Relaxed structures from a DFT study of S on As's site at the perfect screw dislocation in GaAs (F-43m)

They can include metastable forms and reference structures, such as a clean host or a free molecule. Learned potentials proposed many of the starting structures, and made any amorphous part.

The defect in the dipole's cell (As287Ga288S, charge +1), relaxed in r2SCAN:
576
Lattice="21.2493 -19.6576 2.0034 20.655 19.6576 -2.0062 0 0 16.0337" pbc="T T T"
Ga 30.107 10.237 -0.969
As 13.836 9.363 -0.775
Ga 13.836 6.903 -0.688
As 27.774 9.475 -0.744
Ga 16.152 10.187 -0.61
Ga 23.123 10.265 -0.563
As 16.149 12.644 -0.587
Ga 25.433 13.56 -0.596
As 18.511 6.124 -0.502
As 25.459 6.19 -0.54
Ga 20.818 6.968 -0.479
As 20.811 9.422 -0.53
As 23.118 12.72 -0.51
Ga 18.46 13.48 -0.488
Ga 25.467 3.74 -0.37
As 18.437 15.934 -0.351
As 23.169 2.888 -0.295
Ga 18.54 3.672 -0.35
Ga 20.739 16.786 -0.31
As 20.649 19.235 -0.058
Ga 16.436 0.379 -0.038
Ga 23.204 0.44 -0.019
Ga 40.704 0.4 -0.006
Ga 5.795 0.482 0.109
As 25.691 -3.667 0.412
Ga 14.128 -2.956 0.386
As 5.691 2.921 0.384
Ga 35.971 3.599 0.426
Ga 27.994 -2.819 0.517
Ga 30.056 0.525 0.501
As 33.651 2.732 0.61
Ga 8.007 3.693 0.621
As 11.859 -3.884 0.695
As 8.011 6.159 0.735
As 30.41 -6.943 0.844
Ga 11.816 -6.299 0.773
Ga 31.285 6.959 0.904
As 10.337 9.398 0.98
As 31.293 9.414 0.982
As 9.463 -6.968 1.12
Ga 10.331 6.936 1.063
Ga 32.72 -6.14 1.17
As 28.943 6.246 1.227
Ga 12.668 10.17 1.193
As 32.713 -3.655 1.252
As 12.73 2.783 1.332
Ga 28.959 3.821 1.31
Ga 26.61 10.295 1.297
As 15.017 6.093 1.363
As 17.324 9.381 1.413
As 24.294 9.463 1.428
As 26.617 12.752 1.364
Ga 14.988 13.442 1.412
Ga 7.048 -2.768 1.524
Ga 15.032 3.635 1.52
As 21.986 6.161 1.537
Ga 17.33 6.925 1.474
Ga 24.293 7.009 1.466
Ga 19.636 10.22 1.471
As 19.627 12.674 1.511
Ga 21.937 13.517 1.515
As 4.746 -3.639 1.578
Ga 35.048 -2.931 1.564
As 26.668 2.907 1.611
As 10.721 -0.57 1.663
As 19.709 2.852 1.696
Ga 22.005 3.707 1.686
As 21.905 15.969 1.665
As 34.946 -0.488 1.917
Ga 12.954 0.368 1.922
As 17.503 -0.453 2.039
As 24.363 -0.396 2.017
Ga 2.277 0.436 1.99
Ga 19.791 0.406 1.996
Ga 26.634 0.442 1.955
Ga 37.257 0.375 1.989
As 6.967 -0.334 2.09
As 20.003 -16.81 2.281
Ga 22.31 -15.957 2.301
As 22.197 -3.695 2.303
Ga 17.573 -2.905 2.285
Ga 24.495 -2.839 2.348
As 22.283 -13.503 2.442
As 19.923 -6.992 2.447
As 15.273 -3.754 2.409
As 37.18 2.814 2.373
Ga 4.535 3.726 2.404
Ga 17.625 -12.751 2.489
Ga 24.596 -12.667 2.518
As 17.619 -10.291 2.542
Ga 19.934 -9.449 2.494
Ga 15.283 -6.207 2.542
Ga 22.233 -6.149 2.454
As 15.305 -13.594 2.588
As 24.594 -10.208 2.55
As 26.912 -6.911 2.614
As 29.267 -3.629 2.628
Ga 10.618 -2.915 2.615
Ga 26.907 -9.368 2.684
As 9.179 3.01 2.723
Ga 32.476 3.662 2.747
Ga 12.97 -9.478 2.757
As 12.973 -7.029 2.774
Ga 29.24 -6.104 2.79
As 32.481 6.119 2.836
Ga 30.019 0.645 3.02
Ga 30.114 10.255 3.039
Ga 9.083 0.605 3.069
As 11.525 6.104 3.135
As 33.925 -7.035 3.167
Ga 8.292 -6.096 3.188
Ga 11.527 3.638 3.231
As 13.839 9.363 3.245
Ga 31.582 -2.929 3.312
As 30.131 3.05 3.298
Ga 13.845 6.907 3.327
Ga 27.772 7.033 3.27
As 27.782 9.481 3.269
As 8.319 -3.628 3.361
Ga 16.156 10.183 3.402
Ga 23.117 10.261 3.446
As 16.155 12.637 3.427
Ga 25.427 13.552 3.411
As 36.236 -3.762 3.544
As 18.5 6.117 3.507
As 25.465 6.197 3.462
Ga 20.809 6.964 3.528
As 20.804 9.418 3.479
As 23.112 12.714 3.498
Ga 18.465 13.479 3.524
Ga 3.551 -2.834 3.64
As 16.217 2.815 3.591
Ga 25.482 3.745 3.584
Ga 38.536 -2.909 3.678
As 23.186 2.893 3.708
Ga 18.525 3.662 3.66
As 18.444 15.933 3.665
Ga 20.743 16.789 3.706
As 38.48 -0.457 3.931
As 3.392 -0.395 3.975
As 20.973 -0.422 4.02
As 27.918 -0.329 3.965
Ga 16.268 0.376 3.981
Ga 23.249 0.447 3.993
Ga 33.957 0.373 4.039
Ga 40.768 0.402 3.99
As 20.666 19.238 3.975
As 13.943 -0.482 4.077
Ga 5.659 0.437 4.066
As 23.48 -16.774 4.282
Ga 18.836 -15.997 4.319
As 18.742 -3.726 4.303
Ga 21.04 -2.872 4.278
As 31.73 -0.586 4.261
Ga 18.766 -6.18 4.445
As 25.698 -3.643 4.407
Ga 14.084 -2.926 4.395
As 5.712 2.904 4.392
Ga 36.018 3.641 4.444
As 18.805 -13.542 4.47
As 25.761 -13.478 4.528
Ga 21.118 -12.699 4.456
As 21.107 -10.242 4.5
Ga 23.421 -9.404 4.538
As 16.458 -7.021 4.531
As 23.413 -6.945 4.482
Ga 28 -2.778 4.474
Ga 14.155 -12.757 4.638
Ga 16.463 -9.475 4.564
Ga 25.727 -6.106 4.573
As 33.713 2.787 4.614
Ga 28.076 -12.662 4.701
As 14.151 -10.307 4.711
As 28.077 -10.209 4.709
As 11.751 -3.662 4.682
Ga 7.999 3.828 4.681
As 30.414 -6.978 4.849
Ga 11.765 -6.146 4.774
As 7.988 6.249 4.758
Ga 30.404 -9.435 4.935
Ga 31.293 6.959 4.905
As 10.34 9.403 4.991
As 31.294 9.414 4.986
As 9.455 -6.942 5.136
Ga 10.333 6.947 5.069
Ga 32.77 -6.317 5.168
As 32.821 -3.898 5.222
As 28.954 6.233 5.247
Ga 12.675 10.152 5.229
Ga 28.925 3.799 5.325
Ga 26.604 10.289 5.307
As 12.723 2.735 5.373
As 15.01 6.078 5.382
As 17.322 9.376 5.427
As 24.29 9.456 5.436
As 26.603 12.74 5.378
Ga 14.993 13.431 5.428
Ga 7.064 -2.809 5.501
Ga 15.028 3.613 5.543
As 21.984 6.161 5.543
Ga 17.325 6.918 5.487
Ga 24.291 7.003 5.47
Ga 19.635 10.219 5.483
As 19.63 12.675 5.525
Ga 21.942 13.521 5.527
As 4.748 -3.654 5.582
Ga 35.092 -2.966 5.562
As 26.644 2.943 5.616
Ga 9.043 0.553 5.675
As 19.71 2.853 5.698
Ga 22.007 3.709 5.684
As 21.915 15.976 5.678
As 35.17 -0.513 5.919
Ga 26.719 0.503 5.912
As 17.511 -0.458 5.984
As 6.832 -0.389 6.022
As 24.439 -0.383 6.027
Ga 2.299 0.438 6.039
Ga 19.794 0.405 5.968
Ga 37.412 0.376 5.999
Ga 12.855 0.329 6.139
As 20.014 -16.81 6.288
Ga 22.315 -15.961 6.307
As 22.215 -3.682 6.316
Ga 17.568 -2.906 6.279
As 22.289 -13.507 6.45
As 15.269 -3.759 6.39
Ga 24.519 -2.833 6.357
As 37.21 2.808 6.38
Ga 4.535 3.726 6.387
Ga 17.642 -12.73 6.501
Ga 24.599 -12.668 6.528
Ga 19.943 -9.437 6.506
As 19.932 -6.98 6.46
Ga 15.284 -6.212 6.537
Ga 22.243 -6.139 6.464
As 15.327 -13.562 6.606
As 17.63 -10.274 6.556
As 24.589 -10.213 6.557
As 26.9 -6.939 6.612
As 29.221 -3.674 6.595
Ga 12.969 -9.475 6.732
Ga 26.907 -9.398 6.685
As 12.966 -7.023 6.721
As 9.172 2.867 6.656
Ga 32.522 3.658 6.736
Ga 29.222 -6.139 6.784
Ga 10.615 -3.015 6.828
As 31.764 -0.655 6.791
As 32.473 6.116 6.844
Ga 30.108 10.239 7.048
Ga 31.569 -3.089 7.115
As 10.7 -0.59 7.088
As 11.508 6.103 7.141
As 33.936 -7.065 7.218
Ga 8.27 -6.106 7.21
Ga 11.48 3.64 7.208
As 30.148 3.006 7.298
Ga 13.836 6.897 7.345
Ga 27.766 7.029 7.281
As 13.836 9.353 7.274
As 27.777 9.472 7.278
As 8.276 -3.65 7.402
Ga 16.153 10.179 7.417
As 16.152 12.633 7.447
Ga 25.432 13.559 7.426
Ga 29.897 0.639 7.545
As 18.51 6.126 7.517
As 25.459 6.197 7.473
Ga 20.818 6.969 7.538
As 20.81 9.423 7.49
Ga 23.122 10.264 7.456
As 23.116 12.72 7.51
Ga 18.461 13.476 7.538
As 36.242 -3.775 7.567
Ga 3.564 -2.825 7.649
As 16.243 2.818 7.608
Ga 25.46 3.749 7.609
Ga 38.538 -2.916 7.695
As 23.171 2.89 7.714
Ga 18.54 3.674 7.667
As 18.44 15.929 7.683
Ga 20.74 16.785 7.717
Ga 33.882 0.333 7.877
As 38.507 -0.468 7.979
As 3.488 -0.382 8.004
As 20.952 -0.418 8.019
Ga 16.434 0.382 7.981
Ga 23.246 0.443 7.986
Ga 40.773 0.402 8.019
As 20.658 19.233 7.99
As 14.193 -0.504 8.063
As 27.818 -0.405 8.054
Ga 5.793 0.482 8.129
As 23.48 -16.77 8.296
Ga 18.854 -15.989 8.332
As 18.732 -3.718 8.309
Ga 21.035 -2.868 8.283
As 25.709 -3.656 8.416
Ga 14.128 -2.954 8.404
As 5.691 2.922 8.402
Ga 35.998 3.603 8.441
As 18.815 -13.538 8.479
As 25.765 -13.477 8.54
Ga 21.125 -12.697 8.464
As 21.112 -10.242 8.508
Ga 23.425 -9.405 8.548
As 16.447 -7.012 8.541
As 23.415 -6.948 8.491
Ga 18.759 -6.174 8.454
Ga 28.038 -2.865 8.523
Ga 14.149 -12.739 8.65
Ga 16.456 -9.469 8.575
Ga 25.729 -6.119 8.578
As 33.68 2.733 8.614
Ga 8.006 3.695 8.639
Ga 28.072 -12.64 8.745
As 14.132 -10.28 8.72
As 28.074 -10.192 8.733
As 11.858 -3.882 8.713
Ga 11.816 -6.297 8.791
As 8.011 6.162 8.754
Ga 30.406 -9.425 8.945
As 30.406 -6.964 8.853
Ga 31.292 6.952 8.921
As 10.334 9.405 9.001
As 31.291 9.408 8.998
As 9.463 -6.966 9.137
Ga 10.33 6.942 9.082
Ga 32.741 -6.224 9.158
As 32.747 -3.781 9.195
Ga 12.658 10.194 9.233
As 28.952 6.22 9.251
Ga 26.614 10.286 9.321
As 12.73 2.784 9.351
Ga 28.908 3.788 9.357
As 15.017 6.094 9.393
As 17.324 9.381 9.439
As 24.295 9.459 9.446
As 26.618 12.744 9.384
Ga 14.976 13.453 9.434
Ga 35.053 -2.94 9.546
Ga 7.046 -2.767 9.544
Ga 15.032 3.636 9.543
Ga 17.331 6.925 9.496
Ga 24.294 7.006 9.486
Ga 19.636 10.219 9.493
As 19.626 12.673 9.537
Ga 21.936 13.516 9.537
As 4.744 -3.64 9.6
As 26.628 2.932 9.628
As 21.987 6.159 9.554
As 10.718 -0.569 9.681
As 19.711 2.85 9.71
Ga 22.008 3.706 9.701
As 21.903 15.967 9.691
As 35.02 -0.498 9.887
Ga 12.951 0.369 9.94
As 24.397 -0.398 10.039
Ga 2.283 0.437 10.023
Ga 19.801 0.404 10.007
Ga 37.305 0.358 9.982
Ga 26.654 0.503 9.996
As 17.51 -0.454 10.052
As 6.965 -0.333 10.111
As 20.019 -16.808 10.304
Ga 22.319 -15.953 10.322
As 22.212 -3.689 10.32
Ga 17.575 -2.905 10.3
As 15.274 -3.754 10.425
Ga 24.52 -2.848 10.368
As 37.182 2.798 10.391
Ga 4.538 3.731 10.425
As 22.288 -13.5 10.461
Ga 17.632 -12.744 10.507
Ga 24.599 -12.666 10.536
Ga 19.939 -9.445 10.512
As 19.929 -6.987 10.464
Ga 22.24 -6.146 10.471
As 15.315 -13.589 10.604
As 17.624 -10.286 10.56
As 24.593 -10.208 10.568
As 26.904 -6.916 10.627
Ga 15.284 -6.208 10.559
As 29.242 -3.651 10.633
Ga 10.617 -2.914 10.632
Ga 26.905 -9.371 10.699
As 31.723 -0.469 10.727
As 9.18 3.013 10.741
Ga 12.969 -9.481 10.776
As 12.972 -7.031 10.791
Ga 29.232 -6.119 10.797
Ga 32.479 3.638 10.763
As 32.466 6.098 10.854
Ga 31.555 -2.864 11.105
Ga 9.082 0.607 11.087
Ga 30.113 10.245 11.058
As 33.905 -7.004 11.216
Ga 8.292 -6.099 11.207
Ga 11.527 3.642 11.25
As 11.524 6.11 11.154
As 30.112 3.012 11.334
Ga 27.781 7 11.31
As 13.831 9.386 11.276
As 27.786 9.456 11.291
As 8.319 -3.63 11.379
Ga 13.84 6.923 11.353
Ga 16.152 10.195 11.423
Ga 25.428 13.551 11.426
As 18.503 6.113 11.525
As 25.463 6.194 11.486
Ga 20.812 6.96 11.547
As 20.807 9.415 11.496
Ga 23.119 10.257 11.464
As 16.143 12.651 11.451
As 23.114 12.711 11.515
Ga 18.456 13.484 11.545
As 36.207 -3.752 11.563
Ga 29.896 0.635 11.63
As 16.22 2.81 11.608
Ga 25.466 3.748 11.639
Ga 38.511 -2.909 11.701
Ga 3.549 -2.834 11.663
As 23.177 2.886 11.728
Ga 18.528 3.659 11.677
As 18.425 15.938 11.688
Ga 20.728 16.789 11.726
Ga 33.729 0.354 11.903
As 38.439 -0.46 11.977
As 3.393 -0.395 12.005
As 20.976 -0.426 12.031
Ga 16.269 0.372 11.994
Ga 23.254 0.44 12.015
Ga 40.736 0.398 12.029
As 20.643 19.236 12.005
As 13.943 -0.484 12.092
As 27.789 -0.386 12.08
Ga 5.66 0.439 12.091
As 23.484 -16.771 12.304
Ga 18.831 -15.999 12.339
As 18.743 -3.73 12.318
Ga 21.042 -2.877 12.294
As 25.701 -3.654 12.437
Ga 14.083 -2.928 12.411
As 5.715 2.908 12.412
As 18.804 -13.544 12.489
As 25.766 -13.472 12.547
Ga 21.117 -12.7 12.475
As 21.106 -10.244 12.518
As 16.455 -7.027 12.548
As 23.412 -6.948 12.502
Ga 18.764 -6.185 12.462
Ga 28.022 -2.837 12.534
Ga 35.969 3.606 12.454
Ga 16.458 -9.482 12.581
Ga 23.421 -9.406 12.557
Ga 25.727 -6.114 12.594
As 33.653 2.75 12.649
Ga 14.145 -12.772 12.655
Ga 28.079 -12.651 12.719
As 14.144 -10.319 12.728
As 28.081 -10.195 12.726
As 11.749 -3.665 12.698
Ga 8.002 3.834 12.699
Ga 11.763 -6.15 12.791
As 7.992 6.257 12.776
As 30.406 -6.946 12.865
Ga 31.281 6.939 12.934
Ga 30.406 -9.41 12.953
As 10.338 9.424 13.006
As 31.289 9.398 13.004
Ga 10.336 6.961 13.086
As 9.454 -6.95 13.153
Ga 32.722 -6.151 13.171
As 32.715 -3.684 13.195
Ga 12.655 10.226 13.237
As 28.956 6.175 13.288
Ga 26.605 10.287 13.32
As 12.724 2.734 13.388
Ga 28.929 3.721 13.444
As 15.013 6.075 13.393
As 17.323 9.377 13.44
As 26.604 12.738 13.39
Ga 14.971 13.467 13.442
Ga 7.066 -2.81 13.517
Ga 17.326 6.919 13.502
Ga 24.29 7 13.497
As 24.291 9.453 13.454
Ga 19.636 10.218 13.498
As 19.631 12.675 13.537
Ga 21.943 13.52 13.54
As 4.751 -3.655 13.599
Ga 35.032 -2.926 13.561
Ga 15.03 3.61 13.558
As 21.984 6.157 13.56
Ga 9.048 0.555 13.691
As 19.71 2.849 13.715
As 26.624 2.923 13.656
Ga 22.007 3.705 13.71
As 21.915 15.975 13.689
As 34.934 -0.483 13.884
As 17.508 -0.463 13.996
As 6.839 -0.39 14.041
Ga 19.789 0.4 13.979
Ga 37.241 0.365 13.997
Ga 26.666 0.493 14.042
As 24.397 -0.392 14.068
Ga 2.283 0.438 14.063
Ga 12.857 0.328 14.154
As 20.005 -16.812 14.309
Ga 22.31 -15.962 14.325
As 22.207 -3.691 14.336
Ga 17.566 -2.911 14.294
As 15.267 -3.764 14.405
Ga 24.51 -2.84 14.385
As 37.171 2.801 14.395
Ga 4.534 3.728 14.405
As 22.289 -13.506 14.468
Ga 17.624 -12.746 14.516
Ga 24.602 -12.662 14.545
Ga 19.935 -9.446 14.523
As 19.926 -6.989 14.478
Ga 22.237 -6.147 14.484
As 15.308 -13.589 14.621
As 17.62 -10.287 14.574
As 24.596 -10.205 14.576
As 26.916 -6.915 14.637
Ga 15.28 -6.218 14.553
Ga 12.963 -9.486 14.75
Ga 26.917 -9.38 14.704
As 12.962 -7.032 14.738
As 29.248 -3.615 14.659
As 9.175 2.869 14.672
Ga 29.242 -6.095 14.811
Ga 10.616 -3.016 14.844
Ga 32.415 3.629 14.796
As 32.458 6.094 14.871
As 10.703 -0.59 15.104
As 33.893 -6.962 15.224
Ga 8.271 -6.108 15.225
Ga 31.573 -2.876 15.19
S 31.688 -0.525 15.249
Ga 11.483 3.641 15.222
As 11.509 6.105 15.153
Ga 27.763 7.033 15.294
As 8.277 -3.652 15.417
As 30.131 2.812 15.384
As 36.197 -3.736 15.575
As 16.245 2.814 15.622
Ga 38.504 -2.903 15.71
Ga 3.564 -2.825 15.661
As 38.406 -0.455 15.978
As 3.491 -0.382 16.015
As 20.921 -0.423 16.038
Ga 33.779 0.315 15.961
As 14.195 -0.506 16.078
As 27.842 -0.395 16.058
As 23.477 -16.769 16.313
Ga 18.826 -16.002 16.345
As 18.723 -3.725 16.325
Ga 21.023 -2.873 16.3
As 18.801 -13.548 16.494
Ga 21.114 -12.705 16.479
As 21.106 -10.249 16.525
As 23.41 -6.955 16.51
Ga 18.752 -6.181 16.471
As 25.767 -13.474 16.558
Ga 16.447 -9.478 16.591
Ga 23.42 -9.41 16.565
As 16.441 -7.02 16.558
Ga 25.724 -6.122 16.601
Ga 14.131 -12.758 16.665
As 14.125 -10.293 16.737
Ga 28.074 -12.634 16.762
As 28.079 -10.183 16.752
Ga 30.411 -9.411 16.965
